Relaxed surfaces of Sc2Se3 (Fddd)

Miller indices refer to the conventional cell with roughly a = 7.7 Å, b = 10.9 Å, c = 23.1 Å. A slab's termination, or an adsorbate's site, needn't be the most stable one. Unless it was free, the lattice is the bulk crystal's, which may come from another functional.

A (001) slab (8 Sc and 12 Se atoms), relaxed in r2SCAN:
20
Lattice="6.6712 0 0 -2.2001 6.298 0 0 0 24.4999" pbc="T T F"
Se 0.417 3.241 7.413
Se 2.954 6.206 7.413
Sc -1.65 4.724 7.795
Sc -0.55 1.575 9.273
Sc 1.686 4.724 9.259
Se 1.67 0.029 9.441
Se 3.901 3.12 9.441
Se 0.558 3.193 11.219
Se 2.813 6.254 11.219
Sc -1.65 4.724 11.406
Sc 1.686 4.724 13.094
Se 3.894 3.193 13.281
Se -0.523 6.254 13.281
Se 5.006 0.029 15.059
Se 0.565 3.12 15.059
Sc 2.786 1.575 15.226
Sc -1.65 4.724 15.241
Sc 1.686 4.724 16.705
Se 3.753 3.241 17.087
Se -0.382 6.206 17.087

A (103) slab (32 Sc and 48 Se atoms), relaxed in r2SCAN:
80
Lattice="10.8796 0 0 0 16.3511 0 0 0 23.1894" pbc="T T F"
Se 1.244 4.059 7.123
Se 4.196 12.235 7.123
Se 9.564 1.425 7.204
Se 6.756 9.601 7.204
Se 4.12 1.235 7.466
Se 6.911 3.934 7.509
Se 9.585 6.78 7.51
Se 4.022 6.959 7.506
Se 1.32 9.411 7.466
Se 9.408 12.11 7.509
Se 6.734 14.956 7.51
Se 1.418 15.134 7.506
Sc 6.946 1.35 7.666
Sc 1.311 1.433 7.684
Sc 9.55 4.002 7.665
Sc 1.418 6.685 7.692
Sc 9.373 9.525 7.666
Sc 4.129 9.609 7.684
Sc 6.769 12.177 7.665
Sc 4.022 14.861 7.692
Sc 4.123 6.768 10.145
Sc 1.317 14.944 10.145
Se 6.792 1.322 10.248
Sc 4.092 1.358 10.175
Sc 6.797 4.091 10.172
Sc 9.5 6.796 10.218
Sc 1.348 9.533 10.175
Se 9.528 9.498 10.248
Sc 9.522 12.267 10.172
Sc 6.819 14.971 10.218
Se 1.396 1.321 10.274
Se 4.119 4.058 10.3
Se 9.517 4.114 10.281
Se 1.36 6.813 10.276
Se 6.819 6.776 10.262
Se 4.044 9.496 10.274
Se 1.321 12.233 10.3
Se 6.803 12.289 10.281
Se 4.079 14.989 10.276
Se 9.5 14.951 10.262
Se 4.044 1.349 12.915
Se 9.528 1.347 12.941
Se 1.36 4.032 12.914
Se 6.819 4.069 12.927
Se 9.517 6.732 12.909
Se 4.119 6.787 12.89
Se 1.396 9.525 12.915
Se 6.792 9.523 12.941
Se 4.079 12.207 12.914
Se 9.5 12.245 12.927
Se 6.803 14.907 12.909
Se 1.321 14.963 12.89
Sc 1.348 1.312 13.015
Sc 9.5 4.049 12.971
Sc 4.123 4.077 13.044
Sc 6.797 6.754 13.017
Sc 4.092 9.487 13.015
Sc 6.819 12.225 12.971
Sc 1.317 12.253 13.044
Sc 9.522 14.929 13.017
Sc 4.129 1.237 15.505
Sc 9.373 1.32 15.524
Sc 1.418 4.16 15.497
Sc 9.55 6.844 15.525
Sc 1.311 9.412 15.505
Sc 6.946 9.495 15.524
Sc 4.022 12.335 15.497
Sc 6.769 15.019 15.525
Se 1.32 1.434 15.723
Se 4.022 3.887 15.683
Se 9.585 4.065 15.68
Se 6.911 6.911 15.68
Se 4.12 9.61 15.723
Se 1.418 12.062 15.683
Se 6.734 12.24 15.68
Se 9.408 15.087 15.68
Se 6.756 1.244 15.985
Se 9.564 9.42 15.985
Se 1.244 6.786 16.066
Se 4.196 14.961 16.066

A (102) slab (32 Sc and 48 Se atoms), relaxed in r2SCAN:
80
Lattice="10.8796 0 0 5.4398 13.8849 0 0 0 27.3136" pbc="T T F"
Se 11.971 3.996 6.945
Se 7.036 4.303 7.449
Sc 9.624 3.984 7.791
Se 9.48 1.475 7.977
Se 4.118 1.68 8.018
Sc 1.315 1.767 8.138
Sc 6.877 1.805 8.229
Se 6.887 13.027 8.604
Se 9.674 10.312 8.684
Se 12.17 13.021 8.67
Sc 9.475 12.979 8.832
Se 14.856 10.307 9.168
Sc 12.234 10.388 9.328
Se 12.205 7.769 9.362
Se 6.794 7.764 9.584
Sc 3.933 7.802 9.774
Sc 9.606 7.966 9.798
Sc 6.832 5.125 10.004
Se 4.117 5.09 10.118
Se 9.545 5.267 10.106
Sc 4.068 2.399 10.644
Se 1.384 2.328 10.709
Se 6.763 2.389 10.741
Sc 6.769 13.54 11.185
Se 9.518 13.642 11.34
Sc 12.24 13.626 11.326
Se 14.936 13.577 11.306
Sc 14.954 10.935 11.771
Se 6.764 10.921 11.88
Se 12.231 10.993 11.876
Sc 6.792 8.231 12.246
Se 4.092 8.233 12.323
Se 9.488 8.237 12.365
Se 6.812 5.596 12.71
Sc 9.53 5.532 12.815
Sc 4.083 5.566 12.777
Se 12.246 5.565 12.862
Se 4.045 2.955 13.319
Sc 1.347 2.919 13.373
Se 9.552 2.922 13.44
Se 1.328 0.222 13.874
Sc 9.533 0.224 13.941
Se 6.835 0.188 13.995
Sc 6.79 11.497 14.499
Sc 12.237 11.463 14.537
Se 14.953 11.464 14.451
Se 9.507 11.432 14.604
Se 6.831 8.791 14.949
Se 12.228 8.796 14.99
Sc 9.528 8.798 15.068
Se 4.088 6.035 15.438
Se 9.555 6.108 15.433
Sc 12.245 6.094 15.543
Sc 4.08 3.403 15.987
Se 6.802 3.386 15.974
Se 1.383 3.452 16.008
Sc 9.55 3.489 16.129
Se 4.117 0.754 16.573
Se 9.495 0.815 16.605
Sc 6.812 0.744 16.669
Se 6.774 11.762 17.208
Se 12.203 11.939 17.196
Sc 9.487 11.904 17.309
Sc 6.713 9.063 17.516
Sc 12.387 9.227 17.54
Se 9.525 9.265 17.729
Sc 4.085 6.64 17.986
Se 4.114 9.26 17.951
Se 12.343 6.722 18.146
Sc 6.844 4.05 18.482
Se 4.149 4.007 18.643
Se 6.645 6.716 18.629
Se 9.433 4.001 18.71
Sc 4.003 1.339 19.084
Sc 9.564 1.377 19.176
Se 6.761 1.464 19.296
Se 1.4 1.669 19.336
Sc 6.696 13.045 19.522
Se 9.284 12.726 19.864
Se 15.228 13.033 20.368
